Relaxed structures: InAs/AlSb on InAs0.375P0.625(001)

Each layer is strained to the substrate's lattice, and an alloy is one quasirandom cell.

Bulk InAs, strained in its (001) plane (InAs), relaxed in r2SCAN+rVV10:
{"group": "I-4m2", "cell": {"a": 4.214, "c": 6.23}, "sites": [["As", "2d", 0, 0.5, 0.75], ["In", "2a", 0, 0, 0]]}

Bulk AlSb, strained in its (001) plane (AlSb), relaxed in r2SCAN+rVV10:
{"group": "I-4m2", "cell": {"a": 4.214, "c": 6.364}, "sites": [["Al", "2a", 0, 0, 0], ["Sb", "2d", 0, 0.5, 0.75]]}

A superlattice of the two layers (6 Al, 6 As, 6 In and 6 Sb atoms), relaxed in r2SCAN:
24
Lattice="4.2144 0 0 0 4.2144 0 0 0 37.7608" pbc="T T T"
In 0 0 0.77
As 2.107 0 2.329
In 2.107 2.107 3.89
As 0 2.107 5.449
In 0 0 7.008
As 2.107 0 8.567
In 2.107 2.107 10.126
As 0 2.107 11.685
In 0 0 13.243
As 2.107 0 14.802
In 2.107 2.107 16.36
As 0 2.107 17.94
Al 0 0 19.271
Sb 2.107 0 20.858
Al 2.107 2.107 22.444
Sb 0 2.107 24.035
Al 0 0 25.624
Sb 2.107 0 27.215
Al 2.107 2.107 28.804
Sb 0 2.107 30.394
Al 0 0 31.984
Sb 2.107 0 33.574
Al 2.107 2.107 35.166
Sb 0 2.107 36.736
